Relaxed point defects in Zr5N2 (C2/c)

Each is one defect in a periodic cell, named by the atoms that it adds and removes. Nearby atoms may have rearranged, and its site needn't be the most stable one. Unless it was free, the lattice is the bulk crystal's, which may come from another functional.

O in place of one N atom (N23OZr60), relaxed in r2SCAN:
84
Lattice="3.0654 0 -12.1037 8.7835 -8.2919 -6.0354 -8.7835 -8.2919 6.0354" pbc="T T T"
Zr 6.588 -10.68 -14.3
Zr 6.589 -5.155 -14.303
N 8.607 -9.644 -13.926
N 5.537 -12.411 -13.293
N 5.541 -6.887 -13.292
Zr 7.559 -7.916 -12.916
Zr 4.599 -14.163 -12.26
Zr 4.595 -3.123 -12.25
Zr 4.594 -8.649 -12.246
Zr 5.818 -11.439 -11.27
Zr 5.822 -5.907 -11.277
N 7.841 -6.938 -10.9
Zr 2.661 -16.15 -10.596
Zr 2.683 -10.619 -10.585
Zr 2.682 -5.082 -10.591
N 4.775 -9.7 -10.266
N 4.776 -4.173 -10.268
Zr 6.793 -8.669 -9.89
Zr 3.826 -13.45 -9.209
Zr 3.827 -7.935 -9.223
Zr 3.836 -2.401 -9.225
Zr 0.778 -14.172 -8.939
Zr 0.769 -8.648 -8.931
Zr 0.77 -3.118 -8.932
Zr -2.198 -7.912 -8.262
Zr 5.055 -5.151 -8.25
Zr 5.051 -10.675 -8.249
N -0.175 -12.416 -7.89
N 7.072 -9.645 -7.873
N -0.18 -6.883 -7.888
Zr 1.915 -11.502 -7.565
Zr 1.914 -5.972 -7.565
Zr 1.919 -0.443 -7.574
N -3.239 -9.65 -7.251
N 4.012 -12.413 -7.242
N 4.008 -6.882 -7.24
Zr -1.222 -10.684 -6.883
Zr 6.025 -7.917 -6.864
Zr -1.225 -5.148 -6.881
Zr 3.066 -14.179 -6.196
Zr 3.06 -8.646 -6.197
Zr 3.063 -3.115 -6.197
Zr 0.004 -13.466 -5.907
Zr -0.004 -7.932 -5.903
Zr 0.002 -2.411 -5.908
Zr 4.286 -11.432 -5.225
Zr -2.963 -8.681 -5.245
Zr 4.292 -5.903 -5.224
N -0.95 -9.7 -4.868
N 6.307 -6.936 -4.851
N -0.942 -4.169 -4.861
Zr 1.152 -16.14 -4.538
Zr 1.147 -10.609 -4.541
Zr 1.15 -5.083 -4.535
N 3.24 -9.699 -4.214
O -4.008 -6.938 -4.232
N 3.243 -4.171 -4.215
Zr -1.989 -11.437 -3.858
Zr -1.967 -5.884 -3.85
Zr 5.256 -8.666 -3.837
Zr 2.297 -13.463 -3.175
Zr 2.292 -7.938 -3.17
Zr 2.299 -2.407 -3.168
Zr -0.76 -14.176 -2.884
Zr -0.773 -8.647 -2.886
Zr -0.762 -3.115 -2.877
Zr -3.729 -7.929 -2.193
N -1.709 -12.415 -1.84
N -1.709 -6.883 -1.837
Zr 0.383 -11.501 -1.516
Zr 0.38 -5.97 -1.518
Zr 0.384 -0.436 -1.502
N -4.768 -9.65 -1.202
Zr -2.753 -10.682 -0.825
Zr -2.755 -5.151 -0.831
Zr -1.518 -13.47 0.139
Zr -1.535 -7.942 0.139
Zr -1.534 -2.405 0.144
Zr -4.492 -8.669 0.815
N -2.474 -9.704 1.193
N -2.476 -4.17 1.189
N -5.539 -6.936 1.822
Zr -3.524 -11.435 2.197
Zr -3.522 -5.903 2.198

One interstitial He atom (HeN16Zr40), relaxed in r2SCAN with the lattice free:
57
Lattice="5.7377 -2.774 6.0818 8.7927 2.7536 -6.0385 -8.808 8.3152 6.0413" pbc="T T T"
Zr 8.366 3.268 -4.612
He 9.699 2.076 -3.609
Zr 6.538 5.186 -2.885
Zr 3.58 5.901 -2.21
N 5.599 1.396 -1.85
Zr 7.654 2.323 -1.467
N 9.76 1.444 -1.214
N 2.535 4.167 -1.205
Zr 4.555 3.122 -0.821
Zr 1.587 2.413 -0.146
Zr 1.582 7.942 -0.142
Zr 5.799 0.336 0.14
Zr 5.784 5.868 0.139
Zr 10.087 2.384 0.842
Zr 2.82 5.137 0.816
N 12.092 1.353 1.192
N 4.843 4.108 1.195
Zr 6.935 3.189 1.522
Zr -0.347 5.942 1.495
N 1.775 1.335 1.824
N 1.759 6.827 1.827
N 9.033 4.111 1.854
Zr 11.055 -0.387 2.221
Zr 3.802 2.392 2.205
Zr 3.787 7.901 2.192
Zr 8.095 0.33 2.904
Zr 0.817 3.079 2.893
Zr 0.797 8.489 2.911
Zr -2.252 7.961 3.148
Zr 5.041 -0.358 3.173
Zr 5.023 5.179 3.168
Zr -5.22 8.68 3.826
Zr 2.112 0.427 3.908
Zr 2.082 5.872 3.858
N 4.087 1.422 4.227
N -3.192 4.184 4.205
N 4.075 6.941 4.227
Zr 6.181 2.312 4.546
Zr -1.091 5.106 4.522
N -6.267 6.948 4.833
N 1.001 4.169 4.863
Zr 3.033 3.156 5.245
Zr -4.243 5.913 5.208
Zr 2.999 8.681 5.203
Zr 0.049 2.426 5.925
Zr 0.048 7.96 5.917
Zr 4.252 0.376 6.201
Zr 4.26 5.896 6.218
Zr -5.931 7.945 6.825
Zr 1.288 5.161 6.878
N -3.95 6.879 7.239
N 3.311 4.124 7.259
Zr -1.862 5.975 7.56
N 0.233 6.889 7.886
Zr 2.257 2.392 8.267
Zr -0.713 3.114 8.948
Zr -2.632 5.102 10.592

One interstitial Be atom (BeN20Zr50), relaxed in r2SCAN with the lattice free:
71
Lattice="-8.7807 2.7676 6.0379 7.2633 8.3537 0.0141 3.07 5.5732 -12.1182" pbc="T T T"
Zr 2.7 6.011 -10.612
Zr 6.813 13.531 -9.907
Zr 3.848 8.7 -9.241
Zr 0.776 7.978 -8.981
Zr 8.034 10.775 -8.92
Zr 5.063 11.497 -8.274
N -0.167 9.759 -7.922
N 7.087 12.533 -7.896
Zr 1.917 5.116 -7.579
Zr 1.924 10.645 -7.589
N 4.022 9.755 -7.255
N 4.033 15.319 -7.269
Zr -1.232 5.896 -6.912
Zr 6.044 8.728 -6.881
Zr -1.209 11.492 -6.891
Zr 3.086 7.971 -6.212
Zr 3.094 13.564 -6.228
Zr -0.014 8.568 -6.021
Zr 7.267 11.476 -5.909
Zr 0.003 14.319 -5.936
Zr -2.949 7.943 -5.265
Zr 4.305 10.739 -5.247
N -0.944 6.869 -4.872
N 6.312 9.702 -4.858
N -0.939 12.539 -4.889
Zr 1.197 11.806 -4.639
Zr 1.162 5.993 -4.541
N 3.25 6.892 -4.235
N -3.978 9.691 -4.239
N 3.294 12.505 -4.223
Zr -1.974 5.15 -3.868
Zr 5.288 7.941 -3.856
Be 0.433 9.702 -3.931
Zr -1.952 10.74 -3.862
Zr -4.915 5.954 -3.192
Zr 2.412 8.653 -3.12
Zr 6.495 10.749 -2.875
Zr -0.778 7.881 -2.819
Zr 3.539 5.917 -2.206
Zr -3.732 8.732 -2.212
Zr 3.535 11.525 -2.209
N -1.71 4.167 -1.838
N 5.56 6.975 -1.838
N -1.721 9.719 -1.82
Zr 0.391 5.074 -1.52
Zr 0.386 10.635 -1.533
N 2.494 4.18 -1.199
N -4.765 6.965 -1.21
N 2.502 9.751 -1.19
Zr -2.751 5.921 -0.83
Zr 4.533 8.726 -0.815
Zr -5.717 5.181 -0.181
Zr 1.55 2.406 -0.137
Zr 1.555 7.965 -0.139
Zr -1.517 3.123 0.141
Zr -1.531 8.692 0.163
Zr 2.764 5.166 0.824
Zr -4.49 7.924 0.805
Zr 2.769 10.728 0.818
N -2.477 1.354 1.178
N -2.473 6.906 1.189
Zr -0.382 5.999 1.507
Zr -0.374 11.567 1.505
N -5.541 4.118 1.804
N 1.723 6.913 1.829
Zr -3.525 5.159 2.183
Zr -6.479 5.888 2.858
Zr 0.774 8.684 2.865
Zr -2.286 7.945 3.187
Zr -5.256 3.126 3.821
Zr -1.121 10.665 4.522

One interstitial Zn atom (N20ZnZr50), relaxed in r2SCAN with the lattice free:
71
Lattice="-8.7896 2.8088 6.0416 7.2423 8.3314 0.0407 3.0236 5.5519 -12.1495" pbc="T T T"
Zr 2.646 6.008 -10.595
Zr 6.785 13.494 -9.909
Zr 3.809 8.656 -9.193
Zr 0.712 7.969 -8.96
Zr 5.045 11.456 -8.272
N -0.227 9.743 -7.909
N 7.058 12.52 -7.894
Zr 1.915 5.108 -7.584
Zr 1.887 10.645 -7.59
N 3.99 9.72 -7.245
N 4.027 15.25 -7.237
Zr -1.231 5.917 -6.905
Zr 6.011 8.686 -6.861
Zr -1.229 11.496 -6.893
Zr 3.034 7.966 -6.171
Zr 3.053 13.47 -6.194
Zr 7.244 11.439 -5.967
Zr -0.023 8.684 -5.934
Zr -0.022 14.248 -5.916
Zr -2.987 7.946 -5.261
Zr 4.251 10.732 -5.246
N -0.964 6.93 -4.878
N 6.283 9.685 -4.87
N -0.945 12.482 -4.868
Zr 1.127 5.975 -4.531
Zr 1.125 11.547 -4.532
N 3.237 6.906 -4.204
N -4.015 9.697 -4.22
N 3.202 12.473 -4.202
Zr -2.052 5.248 -3.871
Zr 5.249 7.954 -3.809
Zr -1.984 10.761 -3.829
Zr -4.983 5.922 -3.19
Zr -0.811 2.655 -3.119
Zr 2.294 8.673 -3.13
Zr -0.765 8.006 -2.892
Zr -0.772 13.561 -2.902
Zr 3.532 5.921 -2.188
Zr -3.73 8.723 -2.212
Zr 3.503 11.505 -2.193
N -1.74 4.263 -1.834
N 5.534 6.892 -1.817
N -1.717 9.758 -1.817
Zr 0.379 5.128 -1.49
Zr 0.378 10.686 -1.488
N 2.485 4.225 -1.167
N -4.797 6.989 -1.202
N 2.479 9.755 -1.162
Zn -0.236 1.424 -1.065
Zr -2.778 5.979 -0.825
Zr 4.483 8.68 -0.772
Zr -5.73 5.217 -0.133
Zr 1.533 7.971 -0.12
Zr 1.705 2.515 0.017
Zr -1.588 3.247 0.23
Zr -1.528 8.707 0.169
Zr -4.515 7.973 0.816
Zr 2.816 5.195 0.862
Zr 2.727 10.725 0.868
N -2.485 1.383 1.208
N -2.487 6.928 1.196
Zr -0.379 5.988 1.519
Zr -0.414 11.59 1.554
N -5.559 4.15 1.847
N 1.738 6.889 1.855
Zr -3.54 5.173 2.216
Zr -6.496 5.92 2.916
Zr 0.815 8.629 2.89
Zr -2.321 7.905 3.17
Zr -5.265 3.153 3.858
Zr -1.079 10.31 4.457

One interstitial S atom (N20SZr50), relaxed in r2SCAN with the lattice free:
71
Lattice="-8.8082 2.7715 6.0568 7.2719 8.3632 -0.0051 3.1023 5.5825 -12.1236" pbc="T T T"
Zr 2.717 6.023 -10.618
Zr 6.841 13.546 -9.93
Zr 3.853 8.72 -9.266
Zr 0.795 7.982 -8.973
Zr 8.075 10.802 -8.95
Zr 5.097 11.515 -8.297
N -0.147 9.757 -7.919
N 7.117 12.552 -7.915
Zr 1.945 5.108 -7.583
Zr 1.966 10.662 -7.599
N 4.051 9.762 -7.279
N 4.07 15.35 -7.279
Zr -1.195 5.927 -6.898
Zr 6.067 8.752 -6.895
Zr -1.195 11.519 -6.914
Zr 3.136 13.577 -6.261
Zr 3.112 7.963 -6.241
Zr 0.058 8.644 -5.955
Zr 7.289 11.497 -5.926
Zr 0.016 14.334 -5.929
Zr -2.963 7.949 -5.261
Zr 4.322 10.747 -5.261
N -0.921 6.908 -4.859
N 6.34 9.714 -4.868
N -0.925 12.541 -4.896
Zr 1.251 11.775 -4.686
Zr 1.198 5.989 -4.564
N 3.317 12.53 -4.254
N 3.289 6.9 -4.232
N -3.994 9.707 -4.238
Zr -1.956 5.141 -3.87
Zr 5.32 7.949 -3.868
Zr -2.011 10.786 -3.854
S 0.289 9.773 -3.796
Zr -4.915 5.952 -3.187
Zr 2.397 8.665 -3.203
Zr 6.515 10.755 -2.888
Zr -0.838 7.857 -2.792
Zr 3.56 5.924 -2.221
Zr -3.746 8.74 -2.203
Zr 3.563 11.531 -2.231
N 5.574 6.979 -1.852
N -1.708 4.162 -1.836
N -1.775 9.739 -1.768
Zr 0.394 5.073 -1.519
Zr 0.376 10.656 -1.465
N 2.503 4.184 -1.21
N -4.766 6.958 -1.199
N 2.488 9.754 -1.22
Zr -2.747 5.923 -0.824
Zr 4.528 8.734 -0.84
Zr 1.551 2.406 -0.16
Zr -5.718 5.179 -0.164
Zr 1.545 7.957 -0.165
Zr -1.532 3.13 0.154
Zr -1.538 8.714 0.181
Zr 2.76 5.174 0.807
Zr -4.493 7.931 0.813
Zr 2.764 10.743 0.795
N -2.492 1.349 1.177
N -2.476 6.914 1.201
Zr -0.381 6.016 1.498
Zr -0.369 11.599 1.513
N -5.538 4.133 1.821
N 1.725 6.925 1.813
Zr -3.523 5.16 2.194
Zr -6.488 5.91 2.863
Zr 0.787 8.709 2.857
Zr -2.287 7.949 3.2
Zr -5.274 3.146 3.831
Zr -1.131 10.661 4.522
